Relaxed structures from a DFT study of interstitial H in amorphous In-Ga-Zn oxide (In:Ga:Zn = 1:4:1)

They can include metastable forms and reference structures, such as a clean host or a free molecule. Learned potentials proposed many of the starting structures, and made any amorphous part.

A periodic cell (Ga48HIn12O102Zn12, charge +1), relaxed in r2SCAN:
175
Lattice="12.8583 0 0 0 12.8583 0 0 0 12.8583" pbc="T T T"
O 0.754 7.417 0.036
O 2.638 10.916 0.042
Ga 11.876 8.145 0.131
Ga 6.158 10.155 0.105
Ga 9.678 2.38 0.307
Ga 6.474 6.71 0.328
In 1.725 12.809 0.281
Ga 3.432 5.157 0.557
O 11.016 6.441 0.643
O 7.46 11.471 0.597
O 6.011 1.189 0.687
O 8.138 5.867 0.701
Zn 11.667 12.362 0.836
O 11.212 1.556 0.87
O 6.724 8.508 0.871
O 4.141 3.447 0.981
O 1.488 2.069 1.216
Ga 5.056 12.437 1.247
Zn 7.041 4.303 1.494
Ga 9.009 11.382 1.614
O 3.441 0.398 1.727
O 8.601 2.831 1.741
O 5.144 10.589 1.657
O 2.035 8.874 1.79
O 0.507 12.142 1.843
Ga 3.142 2.275 1.982
In 12.548 2.727 1.986
O 5.909 5.966 1.962
O 11.758 8.772 1.986
O 2.985 5.781 2.297
Zn 3.607 9.733 2.325
Zn 7.052 1.518 2.367
Ga 11.305 5.979 2.383
O 10.589 11.94 2.508
O 11.058 4.167 2.582
O 8.824 9.721 2.562
Ga 0.58 8.229 2.663
O 0.185 6.41 2.865
In 6.827 8.794 2.926
O 8.248 12.795 2.99
O 6.459 3.195 3.064
Ga 4.576 6.461 3.084
O 5.657 0.026 3.17
Ga 9.416 3.528 3.218
Ga 10.327 8.866 3.163
O 10.108 7.016 3.399
O 4.669 8.3 3.46
Ga 0.349 12.853 3.464
O 11.933 1.335 3.585
O 0.96 3.705 3.572
Ga 1.615 5.425 3.551
Ga 10.037 0.442 3.662
O 3.703 2.459 3.769
In 3.756 0.066 4.009
O 3.41 10.746 4.11
Ga 6.978 11.971 4.086
Ga 5.196 3.549 4.256
O 0.672 8.856 4.34
O 1.811 0.6 4.38
O 9.623 2.127 4.429
O 8.581 4.628 4.378
O 6.364 10.258 4.413
O 4.674 5.291 4.503
Ga 8.742 6.4 4.495
O 7.28 7.508 4.528
Zn 1.588 10.484 4.697
Zn 1.856 2.535 4.796
O 12.836 11.67 4.864
O 10.589 9.342 5.016
Ga 4.678 9.589 5.042
O 2.142 6.263 5.12
Zn 11.7 2.486 5.154
O 10.004 12.355 5.305
Ga 11.225 10.998 5.431
O 4.541 0.51 5.935
O 11.05 4.096 5.905
O 7.264 12.489 5.862
Zn 9.216 3.344 6.048
O 5.456 3.177 6.131
In 1.168 7.89 6.115
O 9.185 6.992 6.228
In 3.903 6.077 6.311
O 12.1 7.066 6.283
O 4.481 8.176 6.313
Ga 10.605 8.092 6.465
O 12.64 1.63 6.553
O 2.396 2.676 6.597
O 1.652 9.948 6.568
O 4.578 10.726 6.67
Ga 4.066 2.052 6.782
In 7.236 7.561 6.771
Ga 5.671 12.205 6.788
Ga 8.899 12.733 6.774
Ga 11.806 5.367 6.927
In 0.395 12.603 6.937
O 5.895 5.988 7.047
O 11.762 11.168 7.21
Ga 6.405 4.232 7.334
O 8.211 4.342 7.299
O 9.295 1.536 7.432
O 0.538 4.806 7.644
Ga 2.893 10.805 7.57
O 2.27 12.505 7.728
O 2.072 7.273 7.867
O 9.042 11.291 7.939
In 0.756 2.744 8.045
O 6.565 9.184 7.978
O 3.587 4.902 8.055
Ga 4.766 8.709 8.109
O 10.53 8.696 8.205
O 10.735 5.708 8.436
Ga 10.645 10.515 8.504
O 6.316 12.418 8.479
O 4.409 1.941 8.581
Ga 1.927 5.497 8.672
H 11.301 4.127 8.805
O 7.78 6.673 8.787
Ga 8.987 5.2 8.852
O 3.351 9.618 8.907
Ga 9.916 2.152 9.039
O 11.515 3.192 9.047
O 0.487 0.892 9.174
O 5.954 4.103 9.206
In 7.435 10.713 9.219
Ga 4.029 3.601 9.391
Zn 5.922 6.033 9.383
O 4.621 7.396 9.427
Ga 5.275 0.641 9.598
O 2.023 3.575 9.584
Ga 1.97 8.271 9.574
Ga 2.101 0.027 9.714
O 8.877 3.509 9.741
In 11.382 7.36 9.824
O 0.189 8.785 9.804
O 3.908 12.327 9.771
O 11.047 10.97 10.215
O 1.552 11.181 10.192
O 10.62 0.971 10.31
O 2.05 6.453 10.251
O 8.359 9.297 10.448
Ga 8.06 7.522 10.456
Zn 7.253 3.293 10.7
O 9.366 6.213 10.729
O 7.984 12.079 10.714
Ga 12.461 1.067 10.834
O 12.289 5.739 10.833
Ga 12.806 10.582 10.844
O 6.191 1.5 10.918
Zn 11.642 3.975 11.088
In 3.697 10.76 11.109
O 3.954 3.248 11.223
O 6.53 6.911 11.288
Ga 4.557 7.766 11.266
O 2.81 8.702 11.336
Ga 9.626 12.65 11.348
O 2.256 1.053 11.373
Ga 1.992 2.967 11.427
O 5.379 9.46 11.403
O 0.101 2.684 11.527
O 10.706 8.295 11.604
Zn 9.812 9.941 11.554
Ga 1.002 6.059 11.709
O 12.685 12.487 11.934
Ga 6.981 0.125 12.134
O 5.318 11.938 12.237
O 8.678 1.084 12.341
O 10.152 3.917 12.294
O 6.635 3.816 12.43
Ga 5.248 2.64 12.456
O 1.883 4.628 12.506
Ga 9.61 5.676 12.521
O 12.83 9.823 12.524
O 4.422 6.523 12.653
Ga 1.714 9.213 12.841
O 10.058 11.445 12.76

A periodic cell (Ga48HIn12O102Zn12, charge +1), relaxed in HSE06:
175
Lattice="12.8583 0 0 0 12.8583 0 0 0 12.8583" pbc="T T T"
O 0.751 7.414 0.029
O 2.619 10.93 0.02
Ga 11.879 8.139 0.125
Ga 6.146 10.159 0.126
Ga 9.676 2.392 0.311
Ga 6.475 6.727 0.333
In 1.708 12.812 0.284
Ga 3.434 5.157 0.555
O 7.459 11.467 0.601
O 6.003 1.185 0.683
O 8.129 5.873 0.691
O 11.001 6.451 0.65
Zn 11.656 12.389 0.836
O 11.211 1.585 0.883
O 6.714 8.517 0.902
O 4.125 3.439 0.968
O 1.474 2.072 1.238
Ga 5.041 12.444 1.239
Zn 7.034 4.303 1.481
Ga 9.006 11.379 1.611
O 3.434 0.401 1.72
O 8.605 2.845 1.744
O 5.119 10.606 1.652
O 2.039 8.875 1.775
O 0.495 12.16 1.845
O 5.895 5.96 1.945
Ga 3.135 2.27 1.981
In 12.549 2.723 2.016
O 11.766 8.764 1.985
O 2.989 5.779 2.296
Zn 3.611 9.718 2.348
Zn 7.043 1.522 2.364
Ga 11.313 5.987 2.382
O 10.569 11.961 2.5
O 11.068 4.176 2.58
O 8.836 9.721 2.567
Ga 0.59 8.227 2.65
O 0.195 6.41 2.855
In 6.842 8.796 2.945
O 8.235 12.798 3.004
O 6.465 3.2 3.07
Ga 4.579 6.459 3.078
O 5.645 0.026 3.173
Ga 9.43 3.534 3.212
Ga 10.34 8.87 3.162
O 10.119 7.025 3.404
Ga 0.35 0 3.469
Ga 1.618 5.425 3.55
O 4.681 8.294 3.466
O 11.934 1.333 3.597
O 0.968 3.711 3.581
Ga 10.021 0.444 3.665
O 3.71 2.466 3.759
In 3.757 0.057 4.007
O 3.408 10.741 4.122
Ga 6.965 11.98 4.09
O 1.827 0.605 4.347
Ga 5.196 3.552 4.252
O 0.705 8.834 4.328
O 9.63 2.135 4.424
O 8.608 4.644 4.371
O 6.355 10.263 4.402
O 4.678 5.294 4.497
Ga 8.754 6.415 4.497
O 7.293 7.515 4.534
Zn 1.581 10.474 4.714
Zn 1.875 2.532 4.793
O 12.847 11.681 4.876
O 10.621 9.351 5.013
Ga 4.679 9.586 5.047
O 2.152 6.25 5.122
Zn 11.678 2.463 5.184
O 10.002 12.355 5.306
Ga 11.234 11.014 5.433
O 4.545 0.505 5.931
O 11.055 4.095 5.923
O 7.258 12.475 5.871
Zn 9.209 3.39 6.031
O 5.454 3.187 6.129
In 1.173 7.87 6.104
O 9.188 7.019 6.224
In 3.916 6.078 6.3
O 12.106 7.058 6.285
O 4.468 8.176 6.316
Ga 10.623 8.096 6.459
O 12.655 1.629 6.567
O 2.403 2.652 6.603
O 1.648 9.914 6.571
O 4.571 10.721 6.669
Ga 4.078 2.049 6.776
In 7.248 7.555 6.786
Ga 5.663 12.195 6.791
Ga 8.896 12.729 6.774
Ga 11.809 5.365 6.94
O 5.901 5.999 7.036
In 0.384 12.613 6.977
O 11.758 11.188 7.21
Ga 6.396 4.244 7.337
O 8.2 4.343 7.308
O 9.294 1.516 7.448
Ga 2.882 10.78 7.564
O 0.538 4.799 7.655
O 2.255 12.472 7.736
O 2.061 7.272 7.864
O 9.044 11.284 7.935
In 0.77 2.746 8.045
O 3.59 4.902 8.036
O 6.566 9.174 7.975
Ga 4.766 8.699 8.109
O 10.555 8.699 8.194
O 10.735 5.713 8.443
Ga 10.649 10.513 8.498
O 6.292 12.385 8.488
O 4.436 1.938 8.569
Ga 1.937 5.502 8.657
H 11.303 4.116 8.804
O 7.782 6.665 8.796
Ga 8.991 5.197 8.859
O 3.353 9.608 8.903
Ga 9.917 2.149 9.04
O 11.511 3.187 9.044
O 0.494 0.893 9.17
O 5.944 4.114 9.201
In 7.449 10.713 9.211
Ga 4.031 3.592 9.378
Zn 5.93 6.04 9.409
O 4.627 7.4 9.437
Ga 5.269 0.63 9.6
O 2.041 3.569 9.569
Ga 1.968 8.267 9.567
Ga 2.091 0.012 9.726
O 8.872 3.505 9.734
In 11.387 7.361 9.828
O 0.189 8.771 9.802
O 3.894 12.335 9.798
O 2.044 6.451 10.238
O 11.06 10.957 10.202
O 1.542 11.171 10.189
O 10.619 0.971 10.316
O 8.358 9.297 10.432
Ga 8.063 7.525 10.457
Zn 7.243 3.271 10.689
O 9.363 6.22 10.735
O 7.988 12.075 10.715
Ga 12.465 1.068 10.832
O 12.288 5.749 10.84
Ga 12.805 10.558 10.833
O 6.192 1.484 10.912
Zn 11.643 3.982 11.092
In 3.696 10.761 11.117
O 3.956 3.217 11.206
O 6.537 6.93 11.297
Ga 4.543 7.772 11.272
O 2.8 8.705 11.331
O 2.229 1.05 11.378
Ga 1.996 2.966 11.41
O 5.356 9.46 11.437
Ga 9.616 12.666 11.359
O 0.107 2.691 11.501
Zn 9.819 9.947 11.535
O 10.713 8.298 11.598
Ga 1.008 6.061 11.7
O 12.681 12.499 11.938
Ga 6.978 0.119 12.135
O 5.323 11.937 12.239
O 8.672 1.093 12.348
O 10.146 3.924 12.292
O 6.628 3.802 12.421
Ga 5.242 2.636 12.453
O 1.9 4.633 12.483
Ga 9.605 5.679 12.523
O 12.829 9.813 12.514
O 4.421 6.519 12.643
Ga 1.711 9.222 12.835
O 10.05 11.453 12.753

A periodic cell (Ga48HIn12O102Zn12, net moment 1 μB), relaxed in r2SCAN:
175
Lattice="12.8583 0 0 0 12.8583 0 0 0 12.8583" pbc="T T T"
O 0.758 7.414 0.033
O 2.635 10.908 0.045
Ga 11.879 8.139 0.131
Ga 6.133 10.186 0.132
Ga 9.66 2.409 0.254
Ga 6.523 6.722 0.33
In 1.733 12.807 0.255
Ga 3.426 5.18 0.525
O 7.446 11.485 0.613
O 5.981 1.208 0.709
O 8.179 5.857 0.677
O 11.039 6.431 0.653
O 11.153 1.503 0.812
Zn 11.666 12.329 0.801
O 6.716 8.533 0.878
O 1.469 2.047 1.005
O 4.09 3.482 1.048
Ga 4.992 12.481 1.278
Zn 7.077 4.316 1.511
Ga 9.003 11.379 1.613
O 8.634 2.856 1.739
O 5.115 10.625 1.675
O 3.391 0.465 1.772
In 12.538 2.677 1.818
O 2.027 8.888 1.793
O 0.496 12.162 1.824
O 5.997 6.007 1.988
O 11.769 8.758 1.991
Ga 2.969 2.398 2.058
O 3.051 5.923 2.232
Zn 3.594 9.746 2.344
Zn 7.05 1.53 2.371
Ga 11.332 5.956 2.383
O 10.589 11.931 2.498
O 11.147 4.132 2.603
O 8.842 9.708 2.561
Ga 0.588 8.21 2.662
O 0.218 6.378 2.86
In 6.846 8.789 2.934
O 8.245 12.805 2.989
O 6.468 3.202 3.079
O 1.398 3.64 3.111
Ga 4.641 6.483 3.084
O 5.64 0.045 3.185
Ga 9.478 3.511 3.223
Ga 10.341 8.845 3.174
O 10.124 6.991 3.392
O 11.944 1.368 3.528
Ga 1.722 5.448 3.451
O 4.68 8.323 3.466
Ga 0.336 12.855 3.454
Ga 10.044 0.431 3.654
O 3.706 2.448 3.84
In 3.723 0.113 4.015
O 3.398 10.763 4.127
Ga 6.963 11.981 4.077
O 1.772 0.681 4.343
Ga 5.198 3.539 4.274
O 0.682 8.808 4.347
O 9.663 2.112 4.438
O 8.615 4.609 4.359
O 6.375 10.26 4.408
O 4.665 5.289 4.488
Ga 8.744 6.382 4.485
O 7.265 7.472 4.511
Zn 1.582 10.444 4.719
Zn 1.813 2.623 4.791
O 12.849 11.657 4.849
O 10.621 9.307 5.02
Ga 4.685 9.596 5.044
H 0.34 3.482 5.126
O 2.137 6.193 5.093
Zn 11.736 2.499 5.159
O 9.998 12.323 5.289
Ga 11.237 10.977 5.425
O 10.998 4.09 5.946
O 7.248 12.496 5.852
O 4.511 0.517 5.952
Zn 9.193 3.284 6.088
In 1.136 7.803 6.115
O 5.412 3.179 6.159
O 9.165 7.003 6.202
In 3.889 6.064 6.32
O 12.091 6.977 6.324
O 4.506 8.163 6.304
Ga 10.624 8.035 6.487
O 12.438 1.54 6.641
O 2.289 2.574 6.625
O 1.661 9.866 6.57
O 4.583 10.718 6.669
Ga 4.003 2.056 6.797
In 7.232 7.523 6.784
Ga 5.654 12.217 6.785
Ga 8.891 12.735 6.755
In 0.389 12.598 6.974
Ga 11.744 5.278 7.097
O 5.874 5.969 7.053
O 11.774 11.141 7.196
O 8.191 4.345 7.301
O 9.228 1.545 7.409
Ga 6.384 4.216 7.37
O 0.558 4.793 7.628
Ga 2.888 10.755 7.56
O 2.272 12.454 7.716
O 2.127 7.217 7.842
O 9.038 11.314 7.944
O 3.581 4.836 8.041
O 6.568 9.165 7.985
In 0.59 2.73 8.103
Ga 4.775 8.672 8.109
O 10.522 8.718 8.192
O 10.64 5.894 8.426
Ga 10.64 10.525 8.488
O 6.319 12.424 8.468
O 4.375 1.924 8.593
Ga 1.931 5.441 8.679
O 7.76 6.643 8.799
Ga 9.004 5.17 8.884
O 3.358 9.579 8.902
Ga 9.976 2.177 8.979
O 11.504 3.169 8.966
O 0.48 0.82 9.171
O 5.928 4.081 9.239
In 7.427 10.713 9.211
Ga 3.996 3.57 9.428
Zn 5.933 6.006 9.433
O 4.629 7.372 9.442
Ga 5.268 0.63 9.595
O 1.998 3.548 9.602
Ga 1.989 8.231 9.566
Ga 2.111 0.01 9.706
O 8.856 3.477 9.742
O 3.921 12.292 9.748
In 11.381 7.394 9.816
O 0.217 8.772 9.792
O 2.032 6.425 10.246
O 11.072 10.936 10.197
O 1.583 11.156 10.197
O 10.573 0.927 10.29
Ga 8.079 7.525 10.439
O 8.385 9.299 10.413
Zn 7.246 3.25 10.724
O 9.353 6.204 10.738
O 7.925 12.064 10.738
Ga 12.407 1.062 10.805
Zn 11.581 3.967 10.775
O 12.245 5.763 10.841
Ga 12.822 10.584 10.835
O 6.15 1.498 10.928
In 3.688 10.751 11.108
O 2.279 1.037 11.336
O 3.919 3.266 11.274
O 6.551 6.943 11.297
Ga 4.586 7.776 11.277
O 2.824 8.682 11.342
O 5.386 9.482 11.413
Ga 9.556 12.679 11.356
O 0.043 2.691 11.485
Ga 1.937 2.94 11.46
Zn 9.828 9.955 11.53
O 10.694 8.294 11.617
Ga 0.961 6.041 11.702
O 12.693 12.479 11.905
Ga 6.926 0.14 12.149
O 10.228 3.91 12.248
O 8.613 1.121 12.329
O 5.276 11.958 12.271
Ga 5.199 2.668 12.52
O 6.616 3.808 12.456
O 1.856 4.638 12.522
Ga 9.66 5.652 12.501
O 12.831 9.818 12.517
O 4.466 6.512 12.642
O 10.034 11.461 12.744
Ga 1.715 9.202 12.837

A periodic cell (Ga48HIn12O102Zn12, net moment 1 μB), relaxed in HSE06:
175
Lattice="12.8583 0 0 0 12.8583 0 0 0 12.8583" pbc="T T T"
O 0.746 7.411 0.026
O 2.621 10.903 0.025
Ga 11.876 8.136 0.121
Ga 6.13 10.141 0.134
Ga 9.603 2.401 0.213
Ga 6.52 6.708 0.343
In 1.714 12.78 0.252
Ga 3.429 5.129 0.539
O 11.027 6.435 0.648
O 7.437 11.45 0.593
O 5.98 1.171 0.69
O 8.169 5.838 0.689
O 11.07 1.451 0.773
Zn 11.646 12.27 0.772
O 6.712 8.502 0.904
O 4.123 3.422 0.977
Ga 5.012 12.434 1.242
O 1.435 2.157 1.357
Zn 7.042 4.282 1.482
Ga 8.989 11.341 1.583
O 3.402 0.41 1.71
O 8.615 2.848 1.721
O 5.104 10.595 1.661
In 12.388 2.605 1.797
O 2.019 8.873 1.793
O 0.475 12.184 1.8
Ga 3.136 2.27 2.013
O 5.936 5.94 1.952
O 11.754 8.77 1.981
O 3.026 5.744 2.313
Zn 7.03 1.515 2.355
Ga 11.338 5.974 2.371
Zn 3.607 9.691 2.366
O 10.562 11.892 2.468
O 11.133 4.141 2.581
O 8.825 9.694 2.555
Ga 0.56 8.266 2.681
O 0.216 6.422 2.87
In 6.844 8.786 2.947
O 8.222 12.783 2.967
O 6.442 3.179 3.08
Ga 4.634 6.443 3.094
O 5.624 0.022 3.17
Ga 9.465 3.504 3.189
Ga 10.332 8.86 3.171
O 10.132 7.002 3.382
Ga 0.322 12.854 3.439
O 11.898 1.328 3.53
O 4.683 8.278 3.468
Ga 10.008 0.396 3.605
Ga 1.705 5.579 3.593
O 3.632 2.516 3.798
In 3.744 0.027 4.021
O 0.89 3.897 3.953
O 3.401 10.72 4.135
Ga 6.957 11.972 4.073
O 1.815 0.595 4.294
Ga 5.174 3.534 4.272
O 8.651 4.626 4.345
O 9.614 2.095 4.4
H 0.059 4.139 4.395
O 0.672 8.836 4.37
O 6.358 10.256 4.401
O 4.674 5.285 4.519
Ga 8.75 6.408 4.465
O 7.269 7.472 4.506
Zn 1.575 10.468 4.742
O 12.842 11.67 4.842
Zn 1.795 2.414 4.953
O 10.623 9.319 5.016
O 2.215 6.377 5.146
Ga 4.689 9.575 5.064
Zn 11.477 2.236 5.3
O 10.01 12.341 5.268
Ga 11.24 10.989 5.412
O 7.259 12.491 5.845
O 4.531 0.519 5.926
O 11.137 4.064 5.876
Zn 9.234 3.487 6.008
O 5.466 3.172 6.144
O 9.18 7.001 6.186
In 1.128 7.882 6.176
In 3.937 6.09 6.338
O 12.109 6.977 6.315
O 4.492 8.178 6.341
O 12.807 1.599 6.446
Ga 10.638 8.033 6.472
O 1.629 9.935 6.611
O 2.414 2.682 6.701
O 4.578 10.733 6.662
Ga 8.904 12.739 6.742
Ga 4.078 2.054 6.804
In 7.264 7.537 6.801
Ga 5.666 12.211 6.774
O 5.917 5.975 7.043
In 0.406 12.578 7.027
Ga 11.775 5.271 7.086
O 11.747 11.203 7.191
O 8.221 4.343 7.329
O 9.381 1.526 7.362
Ga 6.418 4.223 7.355
O 0.593 4.813 7.626
Ga 2.906 10.775 7.583
O 2.295 12.474 7.748
O 2.084 7.279 7.899
O 9.037 11.312 7.927
O 6.574 9.169 7.983
In 0.668 2.757 8.094
O 3.615 4.918 8.083
Ga 4.785 8.683 8.139
O 10.561 8.719 8.175
O 10.667 5.878 8.422
Ga 10.636 10.524 8.475
O 6.3 12.409 8.466
O 4.434 1.937 8.593
Ga 1.946 5.489 8.682
O 7.774 6.641 8.811
O 11.568 3.136 8.947
Ga 9.026 5.178 8.907
O 3.379 9.607 8.924
Ga 10.018 2.175 8.961
O 0.492 0.844 9.167
O 5.959 4.085 9.215
In 7.441 10.706 9.193
Ga 4.024 3.587 9.398
Zn 5.935 6.013 9.41
O 4.634 7.379 9.458
Ga 5.271 0.621 9.591
O 2.022 3.563 9.587
Ga 1.981 8.246 9.596
Ga 2.102 0.016 9.742
O 8.902 3.466 9.731
In 11.396 7.386 9.812
O 0.208 8.78 9.809
O 3.901 12.33 9.818
O 11.071 10.934 10.182
O 1.567 11.165 10.2
O 10.587 0.934 10.292
O 2.033 6.43 10.268
O 8.355 9.28 10.417
Ga 8.061 7.507 10.461
Zn 7.263 3.23 10.675
O 7.938 12.049 10.715
Ga 12.413 1.075 10.808
Zn 11.602 3.958 10.773
O 12.255 5.758 10.838
O 9.342 6.19 10.75
Ga 12.815 10.557 10.82
O 6.156 1.478 10.922
In 3.694 10.733 11.11
O 3.941 3.255 11.229
O 6.534 6.917 11.318
Ga 4.558 7.744 11.295
O 2.808 8.682 11.347
Ga 9.562 12.673 11.334
O 2.246 1.065 11.402
Ga 1.957 2.974 11.411
O 5.354 9.441 11.448
O 0.063 2.689 11.518
Zn 9.819 9.935 11.496
O 10.707 8.285 11.598
Ga 0.965 6.035 11.711
O 12.696 12.49 11.901
Ga 6.931 0.099 12.128
O 8.592 1.103 12.29
O 10.232 3.901 12.254
O 5.289 11.922 12.251
Ga 5.236 2.628 12.446
O 6.649 3.767 12.422
O 1.87 4.62 12.509
Ga 9.649 5.637 12.509
O 12.824 9.818 12.515
O 4.419 6.499 12.668
O 10.014 11.442 12.715
Ga 1.705 9.2 12.84

A periodic cell (Ga48HIn12O102Zn12, charge -1), relaxed in r2SCAN:
175
Lattice="12.8583 0 0 0 12.8583 0 0 0 12.8583" pbc="T T T"
O 0.766 7.407 0.039
Ga 11.886 8.134 0.136
Ga 6.123 10.21 0.141
O 2.639 10.903 0.055
In 1.744 12.803 0.236
Ga 9.663 2.421 0.266
Ga 6.519 6.736 0.335
Ga 3.425 5.209 0.544
O 7.452 11.49 0.614
O 5.987 1.217 0.725
O 8.177 5.88 0.679
O 11.038 6.432 0.662
O 11.179 1.528 0.79
O 1.517 2.054 0.802
Zn 11.664 12.358 0.808
O 6.706 8.553 0.881
O 4.109 3.524 1.071
Ga 4.974 12.514 1.3
Zn 7.091 4.341 1.55
Ga 9.003 11.398 1.636
O 8.635 2.868 1.741
O 5.108 10.653 1.685
O 3.37 0.499 1.795
In 12.593 2.693 1.758
O 2.034 8.889 1.793
O 0.494 12.243 1.831
Ga 2.908 2.481 2.038
O 6.008 6.039 2.005
O 11.787 8.758 1.99
O 3.059 5.965 2.242
Zn 7.077 1.539 2.388
Ga 11.331 5.941 2.391
Zn 3.589 9.769 2.351
O 10.59 11.975 2.507
O 11.155 4.12 2.6
O 8.858 9.713 2.564
Ga 0.605 8.177 2.652
O 1.472 3.643 2.803
O 0.221 6.353 2.861
In 6.849 8.801 2.936
O 8.233 12.784 2.99
O 6.425 3.195 3.064
Ga 4.643 6.494 3.104
O 5.621 0.066 3.204
Ga 9.489 3.509 3.243
Ga 10.36 8.85 3.175
Ga 1.72 5.383 3.42
O 10.145 7.002 3.401
Ga 0.293 0.042 3.475
O 11.912 1.424 3.544
O 4.678 8.339 3.469
Ga 10.052 0.471 3.687
O 3.657 2.476 3.864
In 3.695 0.161 4.019
O 3.385 10.778 4.135
Ga 6.943 11.992 4.083
Ga 5.173 3.531 4.278
O 8.553 4.651 4.26
O 0.676 8.787 4.332
O 1.735 0.686 4.394
O 9.509 2.094 4.425
O 6.365 10.268 4.407
O 4.691 5.298 4.504
Ga 8.748 6.393 4.476
O 7.273 7.498 4.515
Zn 1.563 10.433 4.705
O 12.835 11.65 4.832
Zn 1.773 2.62 4.864
H 0.514 3.677 5.01
O 10.626 9.305 5.027
Ga 4.675 9.598 5.04
Zn 12.001 2.698 5.136
O 2.148 6.158 5.06
O 9.989 12.315 5.298
Ga 11.233 10.977 5.438
O 10.933 4.088 5.949
O 7.239 12.479 5.865
O 4.506 0.496 5.966
Zn 9.228 3.169 6.121
In 1.134 7.753 6.086
O 5.397 3.164 6.166
O 9.156 7.001 6.203
In 3.877 6.049 6.335
O 12.084 6.953 6.316
O 4.541 8.146 6.297
Ga 10.625 8.02 6.485
O 1.676 9.805 6.538
O 12.389 1.581 6.653
O 2.292 2.494 6.724
O 4.577 10.693 6.684
Ga 4.008 2.032 6.832
In 7.212 7.515 6.768
Ga 5.645 12.196 6.799
Ga 8.883 12.711 6.763
In 0.378 12.663 6.935
Ga 11.719 5.248 7.086
O 5.869 5.948 7.071
O 11.797 11.153 7.198
O 8.188 4.303 7.276
Ga 6.383 4.188 7.371
O 9.196 1.508 7.452
Ga 2.861 10.723 7.541
O 0.531 4.788 7.667
O 2.244 12.413 7.703
O 2.143 7.182 7.816
O 9.049 11.289 7.946
O 6.578 9.158 7.99
In 0.59 2.723 8.13
O 3.582 4.814 8.059
Ga 4.779 8.683 8.097
O 10.541 8.713 8.187
O 10.63 5.889 8.425
Ga 10.664 10.52 8.484
O 6.33 12.402 8.476
O 4.415 1.908 8.621
Ga 1.929 5.416 8.69
Ga 8.995 5.148 8.849
O 7.758 6.625 8.792
O 3.341 9.558 8.888
Ga 9.969 2.163 8.997
O 11.487 3.164 8.975
O 0.464 0.794 9.161
O 5.921 4.074 9.25
In 7.44 10.702 9.222
Zn 5.913 6 9.395
O 4.636 7.385 9.438
Ga 3.979 3.539 9.458
Ga 5.282 0.605 9.619
O 2.001 3.545 9.646
Ga 1.995 8.221 9.551
O 8.844 3.474 9.742
O 3.93 12.261 9.719
Ga 2.108 12.841 9.672
In 11.376 7.382 9.815
O 0.222 8.755 9.787
O 2.036 6.429 10.239
O 11.078 10.92 10.199
O 1.589 11.135 10.201
O 10.569 0.912 10.301
Ga 8.076 7.508 10.431
O 8.395 9.283 10.413
Zn 7.229 3.256 10.725
O 9.36 6.208 10.742
Ga 12.41 1.046 10.799
Zn 11.574 3.969 10.773
O 12.247 5.762 10.85
Ga 12.825 10.578 10.839
O 7.932 12.052 10.754
O 6.18 1.483 10.932
In 3.684 10.755 11.111
O 2.277 0.994 11.282
O 3.921 3.216 11.306
O 6.546 6.953 11.298
Ga 4.606 7.785 11.273
O 2.835 8.681 11.342
O 5.393 9.501 11.413
Ga 9.558 12.672 11.377
O 0.03 2.684 11.46
Ga 1.932 2.893 11.535
Zn 9.829 9.95 11.537
O 10.708 8.295 11.62
Ga 0.97 6.039 11.696
O 12.69 12.464 11.904
Ga 6.93 0.145 12.167
O 10.222 3.919 12.248
O 5.264 11.977 12.285
O 8.626 1.11 12.359
O 6.631 3.818 12.47
O 1.872 4.656 12.521
Ga 9.658 5.661 12.504
O 12.844 9.809 12.517
Ga 5.209 2.691 12.566
O 4.474 6.53 12.648
Ga 1.726 9.19 12.835
O 10.042 11.453 12.758
